Relaxed structures: Fm-3m Au(111) on Pbca HfO2(010)

10 cells of Au(111) on 3 of HfO2(010), with [1-21] along [001]; the film is strained by +4.0% and +3.5% in the plane and −4.8% along its normal. The learned potential PET-MAD placed the film on the substrate, for up to three pairs of terminations. DFT then relaxed up to 6 Å on each side of the interface, with the rest of the substrate held and the rest of the film rigid, and the same atoms of each slab alone.

The interface (Au50Hf48O96), relaxed in r2SCAN+rVV10:
194
Lattice="0 5.2138 0 -15.1111 0 0 0 0 44.8" pbc="T T F"
O -13.054 3.417 7.23
O -8.017 3.417 7.23
O -2.98 3.417 7.23
O -10.538 4.408 7.233
O -5.501 4.408 7.233
O -0.464 4.408 7.233
Hf -11.42 2.945 8.238
Hf -6.383 2.945 8.238
Hf -1.346 2.945 8.238
Hf -13.939 4.876 8.237
Hf -8.902 4.876 8.237
Hf -3.865 4.876 8.237
O -12.625 1.197 9.046
O -7.588 1.197 9.046
O -2.551 1.197 9.046
O -10.107 1.41 9.046
O -5.07 1.41 9.046
O -0.033 1.41 9.046
O -15.073 3.901 9.659
O -12.554 3.921 9.658
O -10.036 3.901 9.659
O -7.517 3.921 9.658
O -4.999 3.901 9.659
O -2.48 3.921 9.658
Hf -11.321 0.232 10.494
Hf -6.284 0.232 10.494
Hf -1.247 0.232 10.494
Hf -13.84 2.375 10.494
Hf -8.803 2.375 10.494
Hf -3.766 2.375 10.494
O -14.477 0.657 11.436
O -9.44 0.657 11.436
O -4.403 0.657 11.436
O -11.959 1.951 11.438
O -6.922 1.951 11.438
O -1.885 1.951 11.438
O -14.456 3.249 12.252
O -9.419 3.249 12.252
O -4.382 3.249 12.252
O -11.938 4.573 12.252
O -6.901 4.573 12.252
O -1.864 4.573 12.252
Hf -11.304 2.79 13.193
Hf -6.267 2.79 13.193
Hf -1.23 2.79 13.193
Hf -13.823 5.031 13.193
Hf -8.786 5.031 13.193
Hf -3.749 5.031 13.193
O -10.086 1.242 14.107
O -5.049 1.242 14.107
O -0.012 1.242 14.107
O -12.605 1.365 14.107
O -7.568 1.365 14.107
O -2.531 1.365 14.107
O -12.58 3.849 14.576
O -7.543 3.849 14.576
O -2.506 3.849 14.576
O -15.099 3.972 14.576
O -10.062 3.972 14.576
O -5.025 3.972 14.576
Hf -11.362 0.183 15.49
Hf -6.325 0.183 15.49
Hf -1.288 0.183 15.49
Hf -13.881 2.424 15.49
Hf -8.844 2.424 15.49
Hf -3.807 2.424 15.49
O -13.255 0.645 16.424
O -8.218 0.645 16.424
O -3.181 0.645 16.424
O -10.736 1.962 16.424
O -5.699 1.962 16.424
O -0.662 1.962 16.424
O -13.255 3.252 17.243
O -8.218 3.252 17.243
O -3.181 3.252 17.243
O -10.736 4.569 17.243
O -5.699 4.569 17.243
O -0.662 4.569 17.243
Hf -11.362 2.79 18.177
Hf -6.325 2.79 18.177
Hf -1.288 2.79 18.177
Hf -13.881 5.031 18.177
Hf -8.844 5.031 18.177
Hf -3.807 5.031 18.177
O -12.58 1.242 19.091
O -7.543 1.242 19.091
O -2.506 1.242 19.091
O -15.099 1.365 19.091
O -10.062 1.365 19.091
O -5.025 1.365 19.091
O -10.086 3.849 19.56
O -5.049 3.849 19.56
O -0.012 3.849 19.56
O -12.605 3.972 19.56
O -7.568 3.972 19.56
O -2.531 3.972 19.56
Hf -11.304 0.183 20.474
Hf -6.267 0.183 20.474
Hf -1.23 0.183 20.474
Hf -13.823 2.424 20.474
Hf -8.786 2.424 20.474
Hf -3.749 2.424 20.474
O -14.44 0.637 21.398
O -9.409 0.643 21.408
O -4.371 0.639 21.405
O -11.926 1.964 21.418
O -6.894 1.963 21.416
O -1.85 1.964 21.4
O -14.446 3.251 22.226
O -9.419 3.263 22.236
O -4.388 3.254 22.226
O -11.934 4.565 22.233
O -6.903 4.564 22.233
O -1.863 4.554 22.214
Hf -13.829 5.012 23.15
Hf -11.31 2.815 23.173
Hf -6.268 2.815 23.175
Hf -1.239 2.8 23.157
Hf -8.79 5.022 23.169
Hf -3.752 5.006 23.165
O -15.072 1.272 24.015
O -10.037 1.3 24.031
O -4.998 1.283 24.029
O -2.479 1.307 24.01
O -12.566 1.323 24.052
O -7.518 1.328 24.053
O -12.621 3.821 24.599
O -7.57 3.835 24.603
O -2.526 3.801 24.553
O -10.102 4.035 24.591
O -5.046 4 24.588
O -0.017 4.013 24.551
Hf -3.791 2.326 25.439
Hf -13.953 2.37 25.419
Hf -8.869 2.37 25.433
Hf -1.313 0.228 25.471
Hf -11.428 0.268 25.473
Hf -6.321 0.264 25.482
O -3.101 0.657 26.322
O -10.63 1.878 26.328
O -0.676 1.945 26.255
O -13.193 0.812 26.426
O -8.067 0.832 26.422
O -5.532 1.87 26.363
Au -3.15 4.084 28.083
Au -8.997 4.267 28.176
Au -0.23 4.458 28.207
Au -13.528 2.212 28.347
Au -11.794 4.384 28.261
Au -6.037 4.389 28.271
Au -10.545 1.726 28.533
Au -4.575 1.697 28.518
Au -1.45 1.809 28.459
Au -7.547 1.918 28.47
Au -9.042 0.823 30.629
Au -2.963 0.849 30.582
Au -15.025 0.926 30.581
Au -12.133 0.912 30.61
Au -7.524 3.531 30.638
Au -4.482 3.546 30.617
Au -13.602 3.629 30.602
Au -1.519 3.555 30.626
Au -6.066 0.855 30.658
Au -10.533 3.522 30.659
Au -13.58 0.035 32.865
Au -10.557 0.035 32.865
Au -7.535 0.035 32.865
Au -4.513 0.035 32.865
Au -1.491 0.035 32.865
Au -15.091 2.642 32.865
Au -12.068 2.642 32.865
Au -9.046 2.642 32.865
Au -6.024 2.642 32.865
Au -3.002 2.642 32.865
Au -13.58 1.772 35.119
Au -10.558 1.772 35.119
Au -7.535 1.772 35.119
Au -4.513 1.772 35.119
Au -1.491 1.772 35.119
Au -15.091 4.379 35.119
Au -12.069 4.379 35.119
Au -9.047 4.379 35.119
Au -6.024 4.379 35.119
Au -3.002 4.379 35.119
Au -15.09 0.906 37.415
Au -12.068 0.906 37.415
Au -9.046 0.906 37.415
Au -6.024 0.906 37.415
Au -3.002 0.906 37.415
Au -13.579 3.513 37.415
Au -10.557 3.513 37.415
Au -7.535 3.513 37.415
Au -4.513 3.513 37.415
Au -1.49 3.513 37.415

The strained slab of Fm-3m Au(111) alone (Au50), relaxed in r2SCAN+rVV10:
50
Lattice="0 5.2138 0 -15.1111 0 0 0 0 22.4" pbc="T T F"
Au -13.599 1.974 6.692
Au -10.577 1.974 6.692
Au -7.555 1.974 6.692
Au -4.533 1.974 6.692
Au -1.51 1.974 6.692
Au -12.088 4.581 6.692
Au -9.066 4.581 6.692
Au -6.044 4.581 6.692
Au -3.022 4.581 6.692
Au 0.001 4.581 6.692
Au -12.089 1.115 8.954
Au -9.067 1.115 8.954
Au -6.045 1.115 8.954
Au -3.023 1.115 8.954
Au -0.001 1.115 8.954
Au -13.601 3.722 8.954
Au -10.578 3.722 8.954
Au -7.556 3.722 8.954
Au -4.534 3.722 8.954
Au -1.512 3.722 8.954
Au -13.601 0.246 11.197
Au -10.579 0.246 11.197
Au -7.557 0.246 11.197
Au -4.535 0.246 11.197
Au -1.513 0.246 11.197
Au -12.09 2.853 11.197
Au -9.068 2.853 11.197
Au -6.046 2.853 11.197
Au -3.024 2.853 11.197
Au -0.002 2.853 11.197
Au -13.602 1.983 13.452
Au -10.579 1.983 13.452
Au -7.557 1.983 13.452
Au -4.535 1.983 13.452
Au -1.513 1.983 13.452
Au -12.091 4.59 13.452
Au -9.068 4.59 13.452
Au -6.046 4.59 13.452
Au -3.024 4.59 13.452
Au -0.002 4.59 13.452
Au -12.09 1.118 15.748
Au -9.068 1.118 15.748
Au -6.045 1.118 15.748
Au -3.023 1.118 15.748
Au -0.001 1.118 15.748
Au -13.601 3.724 15.748
Au -10.579 3.724 15.748
Au -7.557 3.724 15.748
Au -4.534 3.724 15.748
Au -1.512 3.724 15.748
